Relaxed structures from a DFT study of Ni on Al's site paired with one Al vacancy in Ni2Al3 (P-3m1)

They can include metastable forms and reference structures, such as a clean host or a free molecule. Learned potentials proposed many of the starting structures, and made any amorphous part.

A periodic cell (Al79Ni55), relaxed in r2SCAN:
134
Lattice="-6.009 -10.4079 0 -12.018 0 0 0 0 -14.5993" pbc="T T T"
Al 0 -0.001 -14.579
Ni -14.017 -8.092 -13.881
Ni -10.02 -8.092 -13.881
Ni -6.009 -8.094 -13.884
Ni -12.018 -4.631 -13.895
Ni -8.008 -4.624 -13.889
Ni -4.01 -4.624 -13.889
Ni -10.015 -1.156 -13.883
Ni -6.009 -1.159 -13.89
Ni -2.004 -1.156 -13.883
Al -12.018 -9.261 -12.89
Al -15.999 -9.235 -12.872
Al -8.037 -9.235 -12.872
Al -14.037 -5.778 -12.897
Al -9.999 -5.778 -12.897
Al -6.009 -5.78 -12.884
Al -12.018 -2.336 -12.878
Al -8.013 -2.314 -12.883
Al -4.006 -2.314 -12.883
Al -12.018 -4.708 -11.472
Al -6.009 -8.099 -11.438
Al -13.946 -8.046 -11.412
Al -10.091 -8.046 -11.412
Al -8.023 -4.635 -11.437
Al -3.995 -4.635 -11.437
Al -10.025 -1.149 -11.44
Al -6.009 -1.143 -11.439
Al -1.994 -1.149 -11.44
Ni -16.025 -9.243 -10.444
Ni -12.018 -9.246 -10.445
Ni -8.012 -9.243 -10.444
Ni -14.018 -5.782 -10.436
Ni -10.019 -5.782 -10.436
Ni -6.009 -5.785 -10.444
Ni -12.018 -2.315 -10.434
Ni -8.011 -2.309 -10.446
Ni -4.008 -2.309 -10.446
Al -14.021 -10.401 -9.729
Al -10.015 -10.401 -9.73
Al -16.013 -6.93 -9.702
Al -8.023 -6.93 -9.702
Al -10.01 -3.469 -9.736
Al -6.009 -3.469 -9.736
Al -2.009 -3.469 -9.736
Al -12.018 -0.009 -9.7
Ni -12.018 -6.927 -9.639
Ni -12.018 -4.604 -9.157
Ni -14.027 -8.093 -9.009
Ni -10.009 -8.093 -9.009
Ni -6.009 -8.095 -9.018
Ni -8.013 -4.621 -9.02
Ni -4.005 -4.621 -9.02
Ni -10.015 -1.159 -9.019
Ni -6.009 -1.151 -9.018
Ni -2.004 -1.159 -9.019
Al -16.017 -9.251 -8.021
Al -8.02 -9.251 -8.021
Al -12.018 -9.161 -8.04
Al -13.806 -5.775 -7.99
Al -10.231 -5.775 -7.99
Al -6.009 -5.77 -8.018
Al -12.018 -2.449 -7.971
Al -8.009 -2.316 -8.017
Al -4.01 -2.316 -8.017
Al -14.046 -8.089 -6.575
Al -9.991 -8.089 -6.575
Al -6.009 -8.096 -6.578
Al -8.053 -4.66 -6.603
Al -3.966 -4.66 -6.602
Al -10.036 -1.159 -6.588
Al -1.982 -1.159 -6.588
Al -6.009 -1.129 -6.591
Ni -16.029 -9.255 -5.572
Ni -8.008 -9.255 -5.572
Ni -12.018 -9.245 -5.584
Ni -14.065 -5.818 -5.564
Ni -9.971 -5.818 -5.564
Ni -6.009 -5.785 -5.581
Ni -12.018 -2.258 -5.557
Ni -8.018 -2.317 -5.583
Ni -4.001 -2.317 -5.583
Al -12.018 -6.901 -4.972
Al -13.982 -3.493 -4.973
Al -10.054 -3.493 -4.973
Al -6.009 -3.47 -4.898
Al -8.012 -0.003 -4.87
Al -4.006 -0.004 -4.87
Al -6.009 -10.404 -4.843
Al -8.005 -6.944 -4.844
Al -4.013 -6.944 -4.844
Ni -14.014 -8.101 -4.151
Ni -10.022 -8.101 -4.151
Ni -12.018 -4.628 -4.176
Ni -8.017 -4.619 -4.165
Ni -4.002 -4.619 -4.164
Ni -10.01 -1.166 -4.153
Ni -6.009 -1.159 -4.162
Ni -2.008 -1.166 -4.154
Ni -6.009 -8.097 -4.146
Al -16.015 -9.257 -3.15
Al -8.021 -9.257 -3.15
Al -12.018 -9.24 -3.162
Al -14.005 -5.776 -3.165
Al -10.032 -5.776 -3.165
Al -6.009 -5.772 -3.158
Al -12.018 -2.334 -3.161
Al -8.021 -2.321 -3.164
Al -3.998 -2.321 -3.164
Al -14.019 -8.09 -1.71
Al -10.018 -8.091 -1.71
Al -6.009 -8.096 -1.71
Al -12.018 -4.628 -1.723
Al -8.019 -4.628 -1.718
Al -4 -4.628 -1.718
Al -10.02 -1.16 -1.711
Al -6.009 -1.156 -1.72
Al -1.999 -1.161 -1.711
Ni -16.024 -9.252 -0.705
Ni -12.018 -9.252 -0.713
Ni -8.012 -9.252 -0.705
Ni -14.021 -5.781 -0.721
Ni -10.016 -5.781 -0.721
Ni -6.009 -5.781 -0.715
Ni -12.018 -2.314 -0.712
Ni -8.013 -2.314 -0.714
Ni -4.005 -2.314 -0.714
Al -12.018 -6.937 -0.001
Al -8.014 -6.938 -0.006
Al -4.005 -6.938 -0.006
Al -14.02 -3.47 -0.001
Al -10.016 -3.47 -0.001
Al -6.009 -3.468 -0.005
Al -8.011 0 -0.003
Al -4.007 -0.001 -0.003

A periodic cell (Al79Ni55), relaxed in r2SCAN:
134
Lattice="-6.009 -10.4079 0 -12.018 0 0 0 0 -14.5993" pbc="T T T"
Al -12.023 -6.938 -14.58
Al -8.012 -6.939 -14.587
Al -10.018 -3.465 -14.58
Ni -14.027 -8.098 -13.885
Ni -10.015 -8.1 -13.905
Ni -6.008 -8.096 -13.886
Ni -12.024 -4.622 -13.899
Ni -8.008 -4.623 -13.905
Ni -4.011 -4.621 -13.889
Ni -6.008 -1.157 -13.896
Ni -2.01 -1.155 -13.889
Ni -10.015 -1.15 -13.885
Al -16.026 -9.251 -12.887
Al -12.012 -9.252 -12.892
Al -8.019 -9.252 -12.891
Al -14.029 -5.778 -12.887
Al -10.01 -5.785 -12.878
Al -6.012 -5.776 -12.891
Al -12.026 -2.308 -12.887
Al -8.009 -2.318 -12.892
Al -4.007 -2.313 -12.893
Al -12.018 -4.626 -11.465
Al -14.026 -8.091 -11.442
Al -10.01 -8.091 -11.44
Al -6.011 -8.094 -11.44
Al -8.013 -4.633 -11.44
Al -4.012 -4.627 -11.438
Al -10.021 -1.155 -11.442
Al -6.006 -1.158 -11.444
Al -2.005 -1.151 -11.438
Ni -16.026 -9.251 -10.435
Ni -12.015 -9.254 -10.447
Ni -8.013 -9.249 -10.439
Ni -14.03 -5.784 -10.437
Ni -10.008 -5.786 -10.442
Ni -6.012 -5.783 -10.439
Ni -12.021 -2.305 -10.437
Ni -8.009 -2.314 -10.447
Ni -4.012 -2.309 -10.441
Al -12.018 -6.939 -9.764
Al -10.015 -3.469 -9.764
Al -2.006 -3.468 -9.75
Al -14.026 -10.405 -9.728
Al -10.011 -10.4 -9.711
Al -16.014 -6.934 -9.703
Al -8.021 -6.934 -9.714
Al -6.014 -3.477 -9.711
Al -12.017 -0.011 -9.703
Ni -12.018 -4.626 -9.09
Ni -14.013 -8.084 -9.014
Ni -10.019 -8.068 -8.994
Ni -6.01 -8.095 -9.017
Ni -8.038 -4.636 -8.994
Ni -3.993 -4.627 -9.012
Ni -10.021 -1.169 -9.014
Ni -6.011 -1.156 -9.021
Ni -1.996 -1.168 -9.012
Al -16.02 -9.254 -8.012
Al -7.999 -9.256 -8.023
Al -12.034 -9.249 -8.022
Al -5.999 -5.792 -8.023
Al -13.879 -5.708 -7.962
Al -10.162 -5.697 -7.961
Al -12.011 -2.473 -7.962
Al -8.023 -2.3 -8.022
Al -3.998 -2.318 -8.011
Al -10.005 -8.161 -6.589
Al -14.018 -8.074 -6.575
Al -6.021 -8.088 -6.567
Ni -11.971 -4.653 -6.568
Al -4.008 -4.657 -6.58
Al -7.95 -4.601 -6.589
Al -10.032 -1.17 -6.575
Al -6.016 -1.152 -6.575
Al -1.976 -1.139 -6.58
Ni -16.027 -9.249 -5.582
Ni -12.015 -9.213 -5.579
Ni -8.015 -9.21 -5.575
Ni -14.009 -5.807 -5.552
Ni -6.046 -5.8 -5.575
Ni -11.991 -2.311 -5.552
Ni -8.044 -2.335 -5.579
Ni -4 -2.317 -5.58
Al -13.994 -3.485 -5.007
Al -4.005 -6.937 -4.858
Al -11.86 -6.789 -4.933
Al -10.066 -3.681 -4.934
Al -5.994 -3.462 -4.872
Al -8.012 0 -4.872
Al -4.005 -0.017 -4.872
Al -0.001 -0.002 -4.858
Al -8.119 -6.877 -4.692
Ni -13.994 -8.082 -4.162
Ni -10.031 -8.149 -4.178
Ni -6.021 -8.088 -4.154
Ni -7.973 -4.585 -4.178
Ni -3.995 -4.619 -4.158
Ni -10.013 -1.187 -4.162
Ni -6.011 -1.155 -4.157
Ni -2.003 -1.17 -4.158
Ni -12.091 -4.584 -4.13
Al -16.017 -9.256 -3.164
Al -8.023 -9.271 -3.15
Al -12.016 -9.233 -3.158
Ni -10.036 -5.769 -3.25
Al -5.998 -5.763 -3.15
Al -8.026 -2.324 -3.158
Al -3.993 -2.321 -3.161
Al -14.007 -5.773 -3.143
Al -12.019 -2.33 -3.143
Al -10.016 -7.946 -1.779
Al -11.905 -4.691 -1.757
Al -8.141 -4.699 -1.779
Al -14.019 -8.088 -1.717
Al -6.016 -8.091 -1.719
Al -4 -4.631 -1.712
Al -10.02 -1.162 -1.717
Al -6.016 -1.153 -1.722
Al -1.996 -1.159 -1.712
Ni -16.025 -9.251 -0.716
Ni -12.016 -9.24 -0.72
Ni -8.018 -9.242 -0.719
Ni -14.018 -5.784 -0.709
Ni -10.018 -5.781 -0.663
Ni -6.021 -5.782 -0.719
Ni -12.015 -2.315 -0.709
Ni -8.021 -2.321 -0.72
Ni -4.005 -2.313 -0.719
Al -10.017 -10.397 -0.038
Al -4.009 -6.934 -0.007
Al -14.013 -3.474 -0.025
Al -6.019 -3.473 -0.038
Al -8.01 -0.002 -0.009
Al -0.005 0 -0.007

A periodic cell (Al79Ni55), relaxed in r2SCAN:
134
Lattice="-6.009 -10.4079 0 -12.018 0 0 0 0 -14.5993" pbc="T T T"
Al -4.006 -6.939 -14.597
Al -14.018 -3.471 -14.596
Al 0 0 -14.597
Ni -14.02 -8.096 -13.886
Ni -10.015 -8.095 -13.886
Ni -6.01 -8.095 -13.889
Ni -12.015 -4.628 -13.879
Ni -8.012 -4.626 -13.886
Ni -4.006 -4.627 -13.886
Ni -10.015 -1.158 -13.886
Ni -6.009 -1.157 -13.892
Ni -2.003 -1.157 -13.886
Al -16.021 -9.254 -12.883
Al -8.014 -9.251 -12.887
Al -12.015 -9.249 -12.888
Al -14.012 -5.782 -12.88
Al -10.014 -5.783 -12.879
Al -6.011 -5.781 -12.887
Al -12.014 -2.322 -12.88
Al -8.013 -2.317 -12.888
Al -4.002 -2.316 -12.886
Al -14.01 -8.091 -11.435
Al -10.011 -8.082 -11.441
Al -6.013 -8.093 -11.439
Al -12.001 -4.636 -11.432
Al -8.021 -4.636 -11.441
Al -3.997 -4.639 -11.441
Al -10.013 -1.168 -11.435
Al -6.012 -1.155 -11.446
Al -1.987 -1.158 -11.441
Ni -16.025 -9.252 -10.444
Ni -12.019 -9.255 -10.446
Ni -8.001 -9.249 -10.446
Ni -14.011 -5.796 -10.429
Ni -10.013 -5.784 -10.424
Ni -6.006 -5.793 -10.446
Ni -12.001 -2.315 -10.429
Ni -8.01 -2.311 -10.446
Ni -3.999 -2.317 -10.45
Al -16.015 -6.937 -9.705
Al -14.01 -3.476 -9.749
Al -5.994 -3.47 -9.75
Al -12.015 -0.009 -9.705
Al -8.013 0 -9.723
Al -3.998 -0.013 -9.75
Al -11.978 -6.935 -9.649
Al -8.042 -6.922 -9.645
Al -9.999 -3.507 -9.649
Ni -10.009 -8.154 -9.045
Ni -14.013 -8.09 -9.015
Ni -6.01 -8.095 -9.021
Ni -12.023 -4.623 -9.038
Ni -7.958 -4.602 -9.045
Ni -3.992 -4.628 -9.018
Ni -10.016 -1.167 -9.015
Ni -6.005 -1.159 -9.022
Ni -1.994 -1.168 -9.018
Al -16.023 -9.252 -8.022
Al -8.028 -9.252 -8.019
Al -12.002 -9.25 -8.014
Al -6.017 -5.769 -8.019
Al -13.925 -5.72 -7.971
Al -12.024 -2.428 -7.971
Al -8.006 -2.329 -8.014
Al -3.998 -2.318 -8.021
Al -14.034 -8.096 -6.585
Al -6.013 -8.093 -6.584
Al -10.011 -7.986 -6.637
Al -8.105 -4.684 -6.637
Ni -12.028 -4.62 -6.576
Al -4.016 -4.639 -6.585
Al -6.013 -1.154 -6.581
Al -10.021 -1.145 -6.585
Al -1.997 -1.141 -6.585
Ni -16.032 -9.248 -5.58
Ni -12.023 -9.244 -5.583
Ni -8.015 -9.24 -5.584
Ni -14.032 -5.781 -5.569
Ni -6.021 -5.786 -5.584
Ni -12.025 -2.304 -5.569
Ni -8.021 -2.313 -5.583
Ni -4.007 -2.312 -5.582
Ni -10.05 -5.763 -5.512
Al -12.035 -6.906 -4.955
Al -13.998 -3.483 -4.957
Al -10.052 -3.472 -4.955
Al -10.019 -10.397 -4.896
Al -8.033 -6.927 -4.881
Al -4.009 -6.933 -4.866
Al -6.021 -3.472 -4.896
Al -8.014 0.001 -4.869
Al -0.007 -0.001 -4.866
Ni -14.021 -8.091 -4.158
Ni -10.03 -8.085 -4.18
Ni -6.019 -8.09 -4.158
Ni -8.029 -4.618 -4.18
Ni -4.004 -4.617 -4.159
Ni -10.019 -1.159 -4.158
Ni -6.009 -1.157 -4.157
Ni -2.01 -1.163 -4.159
Ni -12.022 -4.624 -4.133
Al -16.026 -9.251 -3.16
Al -12.018 -9.237 -3.167
Al -8.024 -9.248 -3.165
Al -14.011 -5.772 -3.152
Al -6.019 -5.774 -3.165
Al -12.023 -2.327 -3.152
Al -8.025 -2.321 -3.167
Al -4.002 -2.316 -3.166
Al -10.033 -5.772 -3.144
Al -14.023 -8.091 -1.714
Al -10.016 -8.086 -1.717
Al -6.013 -8.093 -1.717
Al -12.02 -4.625 -1.703
Al -8.021 -4.63 -1.717
Al -4.007 -4.628 -1.715
Al -10.02 -1.157 -1.714
Al -6.012 -1.155 -1.721
Al -2.002 -1.155 -1.715
Ni -16.026 -9.25 -0.713
Ni -12.018 -9.25 -0.718
Ni -8.013 -9.251 -0.717
Ni -14.025 -5.784 -0.707
Ni -10.014 -5.783 -0.707
Ni -6.011 -5.782 -0.717
Ni -12.019 -2.309 -0.707
Ni -8.013 -2.315 -0.718
Ni -4.006 -2.313 -0.714
Al -12.017 -6.936 0
Al -8.014 -6.938 -0.001
Al -10.017 -3.472 0
Al -6.01 -3.471 -0.002
Al -8.013 0 -0.002
Al -4.006 0.001 -0.002

A periodic cell (Al79Ni55), relaxed in r2SCAN:
134
Lattice="-6.009 -10.4079 0 -12.018 0 0 0 0 -14.5993" pbc="T T T"
Al -14.021 -3.472 -14.596
Al -6.012 -3.472 -14.597
Al -4.007 -0.001 -14.596
Al 0 -0.001 -14.581
Ni -14.018 -8.095 -13.885
Ni -10.021 -8.09 -13.873
Ni -6.012 -8.095 -13.886
Ni -12.016 -4.635 -13.873
Ni -8.016 -4.629 -13.878
Ni -4.011 -4.625 -13.894
Ni -10.016 -1.161 -13.886
Ni -6.01 -1.163 -13.894
Ni -2.002 -1.157 -13.884
Al -12.021 -9.268 -12.896
Al -16.007 -9.243 -12.874
Al -8.037 -9.237 -12.873
Al -14.035 -5.778 -12.896
Al -10.008 -5.78 -12.88
Al -6.012 -5.782 -12.884
Al -12.017 -2.343 -12.873
Al -8.012 -2.317 -12.884
Al -4.006 -2.314 -12.886
Al -13.96 -8.061 -11.425
Al -10.086 -8.054 -11.419
Al -6.018 -8.095 -11.44
Al -12.017 -4.71 -11.419
Al -8.029 -4.637 -11.435
Al -4.001 -4.635 -11.444
Al -10.018 -1.166 -11.44
Al -1.992 -1.151 -11.443
Al -6.013 -1.15 -11.444
Ni -12.026 -9.267 -10.458
Ni -14.038 -5.783 -10.458
Ni -16.026 -9.254 -10.447
Ni -8.007 -9.243 -10.444
Ni -10.033 -5.793 -10.394
Ni -6.012 -5.788 -10.445
Ni -12.007 -2.314 -10.443
Ni -8.017 -2.314 -10.445
Ni -4.001 -2.311 -10.449
Ni -12.026 -6.944 -9.788
Al -5.995 -3.463 -9.756
Al -10.014 -10.402 -9.739
Al -4.007 -6.941 -9.725
Al -14.015 -3.473 -9.739
Al -8.014 -0.002 -9.725
Al -0.001 -0.002 -9.716
Al -8.043 -6.919 -9.637
Al -10.013 -3.508 -9.637
Ni -7.96 -4.597 -9.05
Ni -14.023 -8.098 -9.017
Ni -10.034 -8.115 -9.041
Ni -6.013 -8.095 -9.019
Ni -12.044 -4.634 -9.042
Ni -3.999 -4.627 -9.021
Ni -10.016 -1.162 -9.019
Ni -6.005 -1.151 -9.021
Ni -2.003 -1.158 -9.021
Al -16.018 -9.25 -8.024
Al -12.004 -9.151 -8.044
Al -8.049 -9.238 -8.017
Al -13.925 -5.822 -8.044
Al -6.019 -5.759 -8.014
Al -12.024 -2.353 -8.017
Al -7.996 -2.335 -8.014
Al -4.01 -2.316 -8.022
Al -14.035 -8.104 -6.574
Al -6.012 -8.096 -6.584
Al -10.006 -7.94 -6.628
Al -11.878 -4.698 -6.628
Al -8.147 -4.705 -6.64
Al -3.976 -4.647 -6.596
Al -10.016 -1.161 -6.584
Al -1.993 -1.152 -6.586
Al -6.012 -1.122 -6.596
Ni -16.028 -9.255 -5.576
Ni -12.018 -9.236 -5.589
Ni -8.011 -9.245 -5.581
Ni -14.007 -5.791 -5.589
Ni -6.011 -5.786 -5.584
Ni -12.011 -2.318 -5.581
Ni -8.016 -2.315 -5.584
Ni -4.003 -2.312 -5.586
Ni -10.012 -5.782 -5.457
Al -10.014 -10.395 -4.906
Al -12.017 -6.939 -4.859
Al -8.008 -6.939 -4.861
Al -4.005 -6.938 -4.868
Al -14.008 -3.477 -4.906
Al -10.012 -3.468 -4.861
Al -6.015 -3.474 -4.924
Al -8.009 -0.001 -4.868
Al -0.003 -0.003 -4.869
Ni -14.022 -8.097 -4.151
Ni -10.013 -8.1 -4.16
Ni -6.008 -8.097 -4.152
Ni -12.02 -4.623 -4.16
Ni -8.005 -4.623 -4.166
Ni -4.004 -4.622 -4.167
Ni -10.015 -1.156 -4.152
Ni -6.004 -1.158 -4.167
Ni -2.006 -1.159 -4.158
Al -16.023 -9.252 -3.153
Al -12.012 -9.254 -3.163
Al -8.019 -9.255 -3.158
Al -14.019 -5.777 -3.163
Al -6.008 -5.776 -3.163
Al -12.024 -2.319 -3.158
Al -8.005 -2.317 -3.163
Al -4.005 -2.313 -3.169
Al -10.016 -5.784 -3.117
Al -14.017 -8.094 -1.712
Al -10.017 -8.098 -1.705
Al -6.013 -8.097 -1.712
Al -12.021 -4.628 -1.705
Al -8.012 -4.627 -1.709
Al -4.004 -4.625 -1.718
Al -10.017 -1.161 -1.712
Al -6.006 -1.157 -1.718
Al -2.004 -1.158 -1.711
Ni -16.025 -9.253 -0.707
Ni -12.018 -9.256 -0.717
Ni -8.013 -9.254 -0.706
Ni -14.024 -5.782 -0.717
Ni -10.015 -5.783 -0.705
Ni -6.011 -5.782 -0.715
Ni -12.02 -2.314 -0.706
Ni -8.012 -2.316 -0.715
Ni -4.007 -2.314 -0.717
Al -12.019 -6.94 0
Al -8.015 -6.94 -0.002
Al -4.008 -6.941 -0.003
Al -10.016 -3.473 -0.002
Al -8.014 -0.002 -0.003

A periodic cell (Al79Ni55), relaxed in r2SCAN:
134
Lattice="-6.009 -10.4079 0 -12.018 0 0 0 0 -14.5993" pbc="T T T"
Al -10.015 -3.47 -14.586
Ni -14.022 -8.095 -13.885
Ni -10.015 -8.098 -13.892
Ni -6.009 -8.093 -13.885
Ni -12.019 -4.628 -13.884
Ni -8.013 -4.626 -13.89
Ni -4.008 -4.628 -13.885
Ni -10.014 -1.155 -13.884
Ni -6.006 -1.155 -13.892
Ni -2.005 -1.155 -13.89
Al -16.023 -9.256 -12.887
Al -12.015 -9.253 -12.892
Al -8.015 -9.252 -12.889
Al -14.017 -5.781 -12.886
Al -10.014 -5.787 -12.892
Al -6.019 -5.777 -12.887
Al -12.018 -2.313 -12.887
Al -8.008 -2.311 -12.892
Al -4.008 -2.311 -12.889
Al -8.02 -4.621 -11.456
Al -14.016 -8.098 -11.438
Al -10.018 -8.097 -11.443
Al -6.009 -8.093 -11.439
Al -12.015 -4.63 -11.439
Al -4.008 -4.627 -11.439
Al -10.01 -1.157 -11.439
Al -6.009 -1.153 -11.443
Al -2.002 -1.157 -11.444
Ni -10.02 -5.794 -10.451
Ni -12.022 -2.311 -10.451
Ni -8.005 -2.303 -10.451
Ni -16.019 -9.252 -10.443
Ni -12.015 -9.253 -10.438
Ni -8.013 -9.255 -10.441
Ni -14.019 -5.787 -10.443
Ni -6.019 -5.777 -10.422
Ni -4.003 -2.311 -10.441
Al -10.012 -3.472 -9.766
Al -12.014 -6.935 -9.707
Al -8.01 -6.938 -9.738
Al -4.017 -6.932 -9.693
Al -14.017 -3.476 -9.726
Al -6.009 -3.472 -9.738
Al -12.01 0 -9.726
Al -8.013 -0.006 -9.707
Al -4.005 -0.001 -9.723
Ni -8.04 -4.61 -9.07
Ni -14.023 -8.094 -9.021
Ni -10.009 -8.091 -9.014
Ni -6.012 -8.093 -9.02
Ni -11.985 -4.614 -9
Ni -4.01 -4.624 -9.02
Ni -10.009 -1.191 -9
Ni -6.01 -1.163 -9.014
Ni -1.998 -1.16 -9.016
Al -16.028 -9.251 -8.021
Al -12.012 -9.255 -8.014
Al -8.01 -9.255 -8.011
Al -14.024 -5.78 -8.021
Al -9.922 -5.8 -8.005
Al -6.109 -5.725 -7.966
Al -7.95 -2.385 -8.005
Al -12.036 -2.303 -8.026
Al -4.002 -2.313 -8.011
Ni -9.983 -3.488 -7.187
Al -14.016 -8.098 -6.578
Al -10.02 -8.068 -6.57
Al -6.003 -8.079 -6.583
Al -12.052 -4.661 -6.556
Al -4.017 -4.639 -6.583
Al -6.035 -1.166 -6.57
Al -1.977 -1.172 -6.567
Al -10.001 -1.109 -6.557
Ni -12.016 -9.253 -5.577
Ni -8.013 -9.252 -5.577
Ni -16.018 -9.247 -5.58
Ni -14.022 -5.79 -5.58
Ni -5.96 -5.811 -5.559
Ni -10.024 -5.68 -5.589
Ni -11.924 -2.368 -5.592
Ni -8.105 -2.356 -5.589
Ni -4.007 -2.313 -5.577
Al -8.013 -6.89 -4.961
Al -6.052 -3.493 -4.961
Al -11.996 -6.924 -4.858
Al -14.004 -3.465 -4.869
Al -12.013 -0.017 -4.869
Al -8.014 -0.027 -4.858
Al -4.005 -0.001 -4.886
Al -16.017 -6.943 -4.837
Ni -14.018 -8.097 -4.156
Ni -10 -8.085 -4.162
Ni -6.01 -8.099 -4.157
Ni -8.071 -4.592 -4.197
Ni -4.003 -4.623 -4.156
Ni -6.01 -1.175 -4.162
Ni -2 -1.159 -4.155
Ni -11.99 -4.606 -4.141
Ni -10.019 -1.192 -4.141
Al -16.026 -9.28 -3.159
Al -12.017 -9.252 -3.16
Al -8.004 -9.238 -3.161
Al -13.997 -5.767 -3.159
Al -6.05 -5.759 -3.174
Al -10.012 -5.747 -3.171
Al -11.983 -2.333 -3.163
Al -8.041 -2.334 -3.171
Al -4.014 -2.327 -3.161
Al -14.024 -8.094 -1.717
Al -10.013 -8.076 -1.722
Al -6.004 -8.087 -1.718
Al -12.009 -4.623 -1.708
Al -8.028 -4.617 -1.723
Al -4.01 -4.635 -1.718
Al -10.013 -1.167 -1.708
Al -6.024 -1.168 -1.721
Al -1.99 -1.165 -1.721
Ni -16.024 -9.251 -0.712
Ni -12.016 -9.253 -0.72
Ni -8.011 -9.251 -0.717
Ni -14.021 -5.783 -0.712
Ni -10.012 -5.778 -0.715
Ni -6.018 -5.778 -0.726
Ni -12.016 -2.314 -0.705
Ni -8.014 -2.318 -0.715
Ni -4.007 -2.315 -0.717
Al -12.016 -6.939 -0.007
Al -8.013 -6.936 -0.004
Al -4.009 -6.937 -0.005
Al -6.012 -3.47 -0.004
Al -2.003 -3.47 -0.004
Al -8.011 -0.002 -0.007
Al -4.005 -0.001 -0.018
Al 0 0 -0.004

A periodic cell (Al79Ni55), relaxed in r2SCAN:
134
Lattice="-6.009 -10.4079 0 -12.018 0 0 0 0 -14.5993" pbc="T T T"
Al -16.022 -6.938 -14.598
Al -14.019 -3.472 -14.598
Ni -14.02 -8.093 -13.88
Ni -10.015 -8.094 -13.89
Ni -6.01 -8.095 -13.883
Ni -12.016 -4.629 -13.884
Ni -8.012 -4.629 -13.883
Ni -4.004 -4.629 -13.877
Ni -10.016 -1.155 -13.887
Ni -6.007 -1.157 -13.894
Ni -2.004 -1.158 -13.893
Al -12.014 -9.25 -12.89
Al -8.015 -9.253 -12.892
Al -16.022 -9.249 -12.881
Al -14.01 -5.778 -12.877
Al -10.014 -5.781 -12.884
Al -6.011 -5.781 -12.881
Al -12.017 -2.322 -12.892
Al -8.014 -2.32 -12.892
Al -4.004 -2.316 -12.889
Al -6.008 -1.156 -11.451
Al -14.005 -8.091 -11.432
Al -10.011 -8.087 -11.445
Al -6.021 -8.095 -11.434
Al -12.007 -4.638 -11.438
Al -8.015 -4.642 -11.434
Al -3.998 -4.631 -11.432
Al -10.016 -1.153 -11.443
Al -1.999 -1.158 -11.449
Ni -12.021 -2.3 -10.455
Ni -8.003 -2.302 -10.463
Ni -16.027 -9.25 -10.443
Ni -12.019 -9.257 -10.448
Ni -8.005 -9.256 -10.448
Ni -13.992 -5.786 -10.407
Ni -10.01 -5.795 -10.432
Ni -6.021 -5.791 -10.435
Ni -4.003 -2.32 -10.444
Al -10.008 -3.484 -9.8
Al -14.024 -10.404 -9.724
Al -16.012 -6.933 -9.697
Al -11.977 -6.936 -9.653
Al -14.007 -3.481 -9.732
Al -6.013 -3.48 -9.735
Al -12.014 -0.003 -9.706
Al -4.004 -0.011 -9.749
Al -8.041 -6.93 -9.646
Ni -14.013 -8.091 -9.016
Ni -10.012 -8.149 -9.047
Ni -6.006 -8.093 -9.02
Ni -11.975 -4.607 -9.05
Ni -8.034 -4.598 -9.001
Ni -4.001 -4.624 -9.017
Ni -10.016 -1.197 -9.003
Ni -6.009 -1.163 -9.025
Ni -2.002 -1.165 -9.025
Al -16.018 -9.252 -8.021
Al -12.003 -9.252 -8.017
Al -8.027 -9.253 -8.021
Al -6.004 -5.774 -8.018
Al -13.941 -5.724 -7.961
Al -12.088 -2.374 -8.011
Al -7.973 -2.306 -8.035
Al -4.007 -2.318 -8.02
Ni -10.023 -3.483 -7.3
Al -14.029 -8.082 -6.584
Al -6.013 -8.098 -6.581
Al -10.005 -7.996 -6.64
Al -8.029 -4.717 -6.59
Al -4 -4.639 -6.58
Al -6.012 -1.151 -6.58
Al -10.029 -1.12 -6.566
Al -1.998 -1.148 -6.583
Ni -16.029 -9.255 -5.576
Ni -12.019 -9.242 -5.585
Ni -8.013 -9.246 -5.584
Ni -14.07 -5.806 -5.554
Ni -6.017 -5.786 -5.576
Ni -10.02 -5.735 -5.552
Ni -11.983 -2.318 -5.599
Ni -8.046 -2.334 -5.598
Ni -4.006 -2.309 -5.581
Al -13.999 -3.49 -4.956
Al -10.016 -10.394 -4.904
Al -12.036 -6.902 -4.949
Al -8.029 -6.933 -4.868
Al -4.017 -6.942 -4.852
Al -6.013 -3.467 -4.894
Al -8.007 -0.001 -4.877
Al -0.007 -0.009 -4.866
Al -10.031 -3.47 -4.8
Ni -14.025 -8.099 -4.154
Ni -10.033 -8.072 -4.194
Ni -6.016 -8.096 -4.157
Ni -12.031 -4.628 -4.169
Ni -4.013 -4.622 -4.153
Ni -6.007 -1.158 -4.158
Ni -2.005 -1.171 -4.166
Ni -8 -4.622 -4.146
Ni -10.01 -1.143 -4.137
Al -12.022 -9.236 -3.169
Al -8.02 -9.247 -3.169
Al -14.016 -5.775 -3.156
Al -10.032 -5.779 -3.163
Al -6.012 -5.78 -3.152
Al -12.031 -2.323 -3.167
Al -8.009 -2.312 -3.158
Al -4 -2.324 -3.167
Al -16.024 -9.25 -3.15
Al -14.022 -8.091 -1.711
Al -10.017 -8.084 -1.724
Al -6.013 -8.095 -1.712
Al -12.018 -4.625 -1.717
Al -8.021 -4.63 -1.709
Al -4.005 -4.629 -1.709
Al -10.02 -1.162 -1.709
Al -6.008 -1.154 -1.72
Al -2.001 -1.157 -1.72
Ni -8.016 -9.252 -0.724
Ni -16.026 -9.25 -0.707
Ni -12.017 -9.25 -0.721
Ni -14.02 -5.782 -0.711
Ni -10.018 -5.782 -0.717
Ni -6.009 -5.784 -0.708
Ni -12.021 -2.315 -0.718
Ni -8.01 -2.313 -0.714
Ni -4.006 -2.314 -0.718
Al -10.015 -10.407 -0.003
Al -12.017 -6.937 -0.001
Al -8.015 -6.939 -0.003
Al -10.016 -3.472 -0.001
Al -6.009 -3.471 0
Al -8.012 0.001 -0.001
Al -0.002 -0.001 -0.002
